Relaxed structures: R-3 TiNb3O6(10-11) on I-42d CuGaSe2(110)

1 cell of TiNb3O6(10-11) on 1 of CuGaSe2(110), with [1-10-1] along [1-11]; the film is strained by +3.9% and +0.1% in the plane and −1.1% along its normal. The learned potential PET-MAD placed the film on the substrate, for up to three pairs of terminations. DFT then relaxed up to 6 Å on each side of the interface, with the rest of the substrate held and the rest of the film rigid, and the same atoms of each slab alone.

The interface (12 Cu, 12 Ga, 24 Nb, 48 O, 24 Se and 8 Ti atoms), relaxed in r2SCAN+rVV10:
128
Lattice="6.7912 0 0 -2.1829 6.4309 0 0 0 60.48" pbc="T T F"
Se 3.39 2.473 6.591
Se -1.146 5.7 6.933
Ga 3.076 0.388 7.511
Cu 5.298 3.41 7.536
Cu 2.5 3.028 8.733
Ga 6.724 0.004 8.93
Se 0.098 2.423 8.945
Se 2.306 5.522 8.941
Se 3.437 2.401 10.876
Ga -1.067 3.226 10.901
Se -1.071 5.647 10.921
Cu 1.205 6.423 10.886
Cu 0 0 12.879
Se 0.021 2.399 12.895
Ga 2.304 3.215 12.879
Se 2.343 5.639 12.864
Se -1.07 5.615 14.842
Ga 3.396 0 14.857
Se 3.435 2.424 14.872
Cu -1.091 3.215 14.857
Ga 0 0 16.835
Se 0.039 2.424 16.82
Cu 2.304 3.215 16.835
Se 2.326 5.615 16.85
Cu 3.396 0 18.813
Se 3.417 2.399 18.798
Ga -1.091 3.215 18.813
Se -1.052 5.639 18.828
Cu 0 0 20.791
Se 0.021 2.399 20.806
Ga 2.304 3.215 20.791
Se 2.343 5.639 20.776
Ga 3.396 0 22.769
Se 3.435 2.424 22.784
Cu -1.091 3.215 22.769
Se -1.07 5.615 22.753
Ga 0.024 0.023 24.741
Se 0.03 2.442 24.719
Cu 2.304 3.202 24.762
Se 2.359 5.605 24.759
Se 3.405 2.373 26.731
Ga 5.68 3.238 26.71
Se -0.965 5.664 26.708
Cu 1.381 6.404 26.801
Cu 6.409 0.162 28.139
Se -0.132 2.454 28.725
Ga 2.162 3.131 28.667
Se 2.277 5.535 28.851
O 2.722 2.314 30.29
O 5.437 0.995 30.947
Nb 3.404 0.548 31.129
O -0.784 6.328 31.338
Ti 4.218 5.821 31.505
O 4.537 3.945 31.887
O 2.174 5.236 31.859
Nb 2.677 3.079 32.194
Nb 5.273 2.128 32.595
O 0.704 2.586 32.734
O 6.202 0.156 33.252
Nb 1.601 0.713 33.31
Nb 1.992 6.107 33.715
O 0.111 5.298 34.015
O 2.493 3.953 34.184
O 5.497 2.867 34.545
Ti 0.477 3.526 34.591
Nb 3.521 2.22 34.754
O 1.483 1.678 35.12
O 4.266 0.436 35.6
O 0.666 3.864 36.434
O 3.45 2.603 36.919
Nb 1.384 2.077 37.281
Ti 4.448 0.742 37.445
O 6.222 1.389 37.489
O 2.408 0.326 37.85
O 2.589 5.401 38.033
Nb 0.692 4.587 38.343
Nb 3.317 3.571 38.722
O -1.276 4.066 38.859
O 4.21 1.672 39.292
Nb -0.387 2.169 39.426
Nb 2.236 1.153 39.799
O 0.337 0.331 40.109
O 0.529 5.415 40.29
O 3.503 4.343 40.657
Ti -1.515 4.996 40.698
Nb 1.548 3.664 40.867
O -0.509 3.143 41.229
O 2.262 1.872 41.711
O -1.338 5.3 42.545
O 1.446 4.039 43.03
Nb -0.62 3.513 43.392
Ti 2.444 2.178 43.556
O 4.218 2.825 43.6
O 0.404 1.762 43.961
O 2.768 0.407 44.144
Nb -1.312 6.023 44.454
Nb 1.313 5.006 44.833
O 3.511 5.502 44.971
O 2.206 3.108 45.403
Nb 4.401 3.605 45.538
Nb 0.232 2.589 45.911
O 5.124 1.767 46.22
O 0.708 0.421 46.401
Ti 5.455 0.001 46.809
O 1.5 5.779 46.768
Nb -0.456 5.1 46.978
O 4.279 4.579 47.34
O 0.258 3.308 47.822
O 5.632 0.305 48.656
O -0.56 5.498 49.129
Nb 4.184 4.958 49.525
Ti 0.432 3.666 49.663
O 2.213 4.328 49.756
O 5.221 3.234 50.083
O 0.819 1.901 50.233
Nb 5.746 1.077 50.534
Nb 1.48 0.048 50.918
O 3.707 0.555 50.979
O 0.213 4.607 51.53
Nb 2.453 5.071 51.682
Nb 5.067 4.097 52.128
O 3.185 3.24 52.398
O 5.526 1.97 52.492
Ti 3.524 1.336 52.66
O 1.704 0.893 52.863
Nb 6.541 0.159 53.092
O 2.265 6.26 53.419
O 5.049 4.947 53.87

The strained slab of R-3 TiNb3O6(10-11) alone (24 Nb, 48 O and 8 Ti atoms), relaxed in r2SCAN+rVV10:
80
Lattice="6.7912 0 0 -2.1829 6.4309 0 0 0 38.4" pbc="T T F"
O 2.7 2.245 7.461
O 5.475 0.924 7.944
Nb 3.39 0.603 8.229
O -0.756 6.319 8.469
Ti 4.237 5.815 8.67
O 4.586 3.933 8.947
O 2.251 5.215 8.855
Nb 2.707 3.067 9.228
Nb 5.31 2.107 9.658
O 0.734 2.582 9.817
O 6.229 0.164 10.358
Nb 1.646 0.719 10.406
Nb 2.015 6.098 10.796
O 0.142 5.299 11.095
O 2.508 3.969 11.275
O 5.525 2.865 11.587
Ti 0.527 3.529 11.66
Nb 3.562 2.227 11.822
O 1.522 1.686 12.206
O 4.29 0.439 12.672
O 0.69 3.867 13.506
O 3.473 2.606 13.991
Nb 1.408 2.08 14.353
Ti 4.472 0.746 14.517
O 6.246 1.392 14.561
O 2.431 0.33 14.921
O 2.613 5.405 15.105
Nb 0.716 4.591 15.415
Nb 3.341 3.574 15.794
O -1.253 4.07 15.931
O 4.234 1.676 16.363
Nb -0.363 2.172 16.498
Nb 2.26 1.157 16.871
O 0.36 0.334 17.181
O 0.553 5.419 17.361
O 3.527 4.347 17.729
Ti -1.491 4.999 17.77
Nb 1.572 3.667 17.938
O -0.485 3.147 18.301
O 2.286 1.875 18.783
O -1.314 5.303 19.617
O 1.47 4.042 20.102
Nb -0.596 3.516 20.464
Ti 2.468 2.182 20.628
O 4.242 2.828 20.672
O 0.427 1.766 21.033
O 2.792 0.41 21.216
Nb -1.288 6.027 21.526
Nb 1.337 5.01 21.905
O 3.535 5.506 22.043
O 2.23 3.112 22.475
Nb 4.425 3.608 22.61
Nb 0.256 2.593 22.982
O 5.148 1.77 23.292
O 0.732 0.424 23.473
O 1.523 5.783 23.84
Ti 5.479 0.005 23.881
Nb -0.432 5.103 24.05
O 4.302 4.583 24.412
O 0.282 3.311 24.894
O 5.656 0.309 25.728
O -0.536 5.502 26.201
Nb 4.208 4.961 26.597
Ti 0.456 3.669 26.735
O 2.237 4.331 26.828
O 5.245 3.238 27.154
O 0.843 1.904 27.305
Nb 5.77 1.08 27.606
Nb 1.504 0.051 27.99
O 3.731 0.558 28.051
O 0.237 4.61 28.602
Nb 2.477 5.075 28.754
Nb 5.091 4.1 29.2
O 3.209 3.243 29.47
O 5.55 1.973 29.564
Ti 3.548 1.339 29.732
O 1.728 0.896 29.935
Nb 6.565 0.162 30.164
O 2.289 6.264 30.491
O 5.073 4.951 30.942
